Relaxed structures from a DFT study of the gas-phase ligand exchange MoO2Cl2 + AlH3 → MoH(O)2Cl + AlH2Cl

They can include metastable forms and fragments. Learned potentials proposed many of the starting structures.

A free molecule (2 Cl, 1 Mo and 2 O atoms, singlet), relaxed in ωB97X-D3(BJ):
5
pbc="F F F"
Mo 0.103 -0.036 0.002
Cl -0.77 1.39 1.496
Cl -1.413 -0.648 -1.533
O 1.399 0.671 -0.749
O 0.681 -1.377 0.784

A free molecule (1 Cl, 1 H, 1 Mo and 2 O atoms, singlet), relaxed in ωB97X-D3(BJ):
5
pbc="F F F"
Mo 0.064 -0.03 -0.004
Cl -1.256 1.256 1.278
H -0.743 -0.478 -1.436
O 1.445 0.725 -0.531
O 0.49 -1.473 0.694

The products' complex (1 Al, 2 Cl, 3 H, 1 Mo and 2 O atoms, singlet), relaxed in ωB97X-D3(BJ):
9
pbc="F F F"
Mo -0.348 -0.936 0.745
Cl 0.044 1.484 0.945
Cl -1.821 -2.605 0.549
O 0.281 -0.603 -0.889
O 0.783 -1.401 1.845
Al 0.725 1.122 -1.263
H -0.328 1.826 -2.201
H -1.622 -0.224 1.582
H 2.286 1.337 -1.313

The reactants' complex (1 Al, 2 Cl, 3 H, 1 Mo and 2 O atoms, singlet), relaxed in ωB97X-D3(BJ):
9
pbc="F F F"
Mo -0.885 0.337 -0.581
Cl -2.059 1.27 1.147
Cl -2.754 -0.655 -1.381
O -0.434 1.549 -1.59
O 0.292 -0.987 -0.771
Al 1.483 -0.664 0.552
H 0.293 0.708 0.727
H 1.23 -1.527 1.845
H 2.833 -0.031 0.051

An intermediate (1 Al, 2 Cl, 3 H, 1 Mo and 2 O atoms, singlet), relaxed in ωB97X-D3(BJ):
9
pbc="F F F"
Mo -1.001 0.782 0.191
Cl 1.026 0.061 1.486
Cl -1.39 2.008 2.078
O -2.357 -0.157 0.01
O -0.982 1.9 -1.034
Al 1.337 -1.116 -0.396
H -0.116 -0.365 -0.916
H 2.489 -0.483 -1.259
H 0.993 -2.631 -0.159
